Relaxed structures: CuAlI4

In CuAlI4, every Cu atom was replaced by Li, Na or Au. Each began in the structure of CuAlI4, and the atoms and the lattice relaxed within its symmetry.

CuAlI4 (I-4), relaxed in r2SCAN (our DFT code):
{"group": "I-4", "cell": {"a": 6.307, "c": 11.42}, "sites": [["Al", "2d", 0, 0.5, 0.75], ["Cu", "2a", 0, 0, 0], ["I", "8g", 0.2343, 0.2583, 0.8758]]}

CuAlI4 (I-4), relaxed in N12 (VASP):
{"group": "I-4", "cell": {"a": 6.63, "c": 11.123}, "sites": [["Al", "2d", 0, 0.5, 0.75], ["Cu", "2a", 0, 0, 0], ["I", "8g", 0.211, 0.2596, 0.8763]]}

CuAlI4 (I-4), relaxed in r2SCAN+D3(BJ) (GPAW):
{"group": "I-4", "cell": {"a": 6.133, "c": 11.481}, "sites": [["Al", "2d", 0, 0.5, 0.75], ["Cu", "2a", 0, 0, 0], ["I", "8g", 0.2414, 0.7469, 0.6245]]}

CuAlI4 (I-4), relaxed in LDA (SIESTA):
{"group": "I-4", "cell": {"a": 5.943, "c": 11.325}, "sites": [["Al", "2d", 0, 0.5, 0.75], ["Cu", "2a", 0, 0, 0], ["I", "8g", 0.2393, 0.2436, 0.3766]]}

LiAlI4 (I-4), relaxed in PBEsol (our DFT code):
{"group": "I-4", "cell": {"a": 6.456, "c": 11.263}, "sites": [["Al", "2d", 0, 0.5, 0.75], ["I", "8g", 0.2211, 0.742, 0.6233], ["Li", "2a", 0, 0, 0]]}

LiAlI4 (I-4), relaxed in N12 (VASP) (doubtful: it relaxed to a cell whose proportions differ from the given one's by over 8%):
{"group": "I-4", "cell": {"a": 7.114, "c": 11.037}, "sites": [["Al", "2d", 0, 0.5, 0.75], ["I", "8g", 0.1993, 0.2816, 0.8785], ["Li", "2a", 0, 0, 0]]}

LiAlI4 (I-4), relaxed in r2SCAN+D3(BJ) (GPAW):
{"group": "I-4", "cell": {"a": 6.346, "c": 11.62}, "sites": [["Al", "2d", 0, 0.5, 0.75], ["I", "8g", 0.225, 0.7463, 0.6266], ["Li", "2a", 0, 0, 0]]}

LiAlI4 (I-4), relaxed in LDA (SIESTA):
{"group": "I-4", "cell": {"a": 6.157, "c": 11.265}, "sites": [["Al", "2d", 0, 0.5, 0.75], ["I", "8g", 0.2264, 0.7615, 0.6246], ["Li", "2a", 0, 0, 0]]}

NaAlI4 (I-4), relaxed in r2SCAN (our DFT code):
{"group": "I-4", "cell": {"a": 7.24, "c": 10.876}, "sites": [["Al", "2d", 0, 0.5, 0.75], ["I", "8g", 0.184, 0.7297, 0.6204], ["Na", "2a", 0, 0, 0]]}

NaAlI4 (I-4), relaxed in N12 (VASP):
{"group": "I-4", "cell": {"a": 7.83, "c": 11.05}, "sites": [["Al", "2d", 0, 0.5, 0.75], ["I", "8g", 0.189, 0.3109, 0.8795], ["Na", "2a", 0, 0, 0]]}

NaAlI4 (I-4), relaxed in LDA (SIESTA):
{"group": "I-4", "cell": {"a": 6.798, "c": 10.412}, "sites": [["Al", "2d", 0, 0.5, 0.75], ["I", "8g", 0.1896, 0.7575, 0.6213], ["Na", "2a", 0, 0, 0]]}

AuAlI4 (I-4), relaxed in PBEsol (our DFT code):
{"group": "I-4", "cell": {"a": 6.229, "c": 11.564}, "sites": [["Al", "2d", 0, 0.5, 0.75], ["Au", "2a", 0, 0, 0], ["I", "8g", 0.2256, 0.7561, 0.6271]]}

AuAlI4 (I-4), relaxed in N12 (VASP):
{"group": "I-4", "cell": {"a": 6.702, "c": 11.488}, "sites": [["Al", "2d", 0, 0.5, 0.75], ["Au", "2a", 0, 0, 0], ["I", "8g", 0.223, 0.2761, 0.8723]]}

AuAlI4 (I-4), relaxed in r2SCAN+D3(BJ) (GPAW):
{"group": "I-4", "cell": {"a": 6.25, "c": 11.691}, "sites": [["Al", "2d", 0, 0.5, 0.75], ["Au", "2a", 0, 0, 0], ["I", "8g", 0.223, 0.7583, 0.629]]}

AuAlI4 (I-4), relaxed in HSE06 (our DFT code):
{"group": "I-4", "cell": {"a": 6.583, "c": 11.657}, "sites": [["Al", "2d", 0, 0.5, 0.75], ["Au", "2a", 0, 0, 0], ["I", "8g", 0.2231, 0.7329, 0.6282]]}

AuAlI4 (I-4), relaxed in LDA (SIESTA):
{"group": "I-4", "cell": {"a": 6.081, "c": 11.433}, "sites": [["Al", "2d", 0, 0.5, 0.75], ["Au", "2a", 0, 0, 0], ["I", "8g", 0.2252, 0.7718, 0.6281]]}

NaAlI4 (I-4), held on the lattice of CuAlI4, relaxed in r2SCAN (our DFT code):
{"group": "I-4", "cell": {"a": 6.31, "c": 11.417}, "sites": [["Al", "2d", 0, 0.5, 0.75], ["I", "8g", 0.2058, 0.7709, 0.6316], ["Na", "2a", 0, 0, 0]]}

NaAlI4 (I-4), held on the lattice of CuAlI4, relaxed in PBEsol (our DFT code):
{"group": "I-4", "cell": {"a": 6.148, "c": 11.296}, "sites": [["Al", "2d", 0, 0.5, 0.75], ["I", "8g", 0.2082, 0.7814, 0.6317], ["Na", "2a", 0, 0, 0]]}

NaAlI4 (I-4), held on the lattice of CuAlI4, relaxed in N12 (VASP):
{"group": "I-4", "cell": {"a": 6.632, "c": 11.125}, "sites": [["Al", "2d", 0, 0.5, 0.75], ["I", "8g", 0.1914, 0.7568, 0.6277], ["Na", "2a", 0, 0, 0]]}

NaAlI4 (I-4), held on the lattice of CuAlI4, relaxed in r2SCAN+D3(BJ) (GPAW):
{"group": "I-4", "cell": {"a": 6.132, "c": 11.482}, "sites": [["Al", "2d", 0, 0.5, 0.75], ["I", "8g", 0.2124, 0.7782, 0.6325], ["Na", "2a", 0, 0, 0]]}

NaAlI4 (I-4), held on the lattice of CuAlI4, relaxed in HSE06 (our DFT code):
{"group": "I-4", "cell": {"a": 6.535, "c": 11.331}, "sites": [["Al", "2d", 0, 0.5, 0.75], ["I", "8g", 0.1968, 0.7612, 0.6298], ["Na", "2a", 0, 0, 0]]}

NaAlI4 (I-4), held on the lattice of CuAlI4, relaxed in LDA (SIESTA):
{"group": "I-4", "cell": {"a": 5.941, "c": 11.329}, "sites": [["Al", "2d", 0, 0.5, 0.75], ["I", "8g", 0.2106, 0.2185, 0.3679], ["Na", "2a", 0, 0, 0]]}
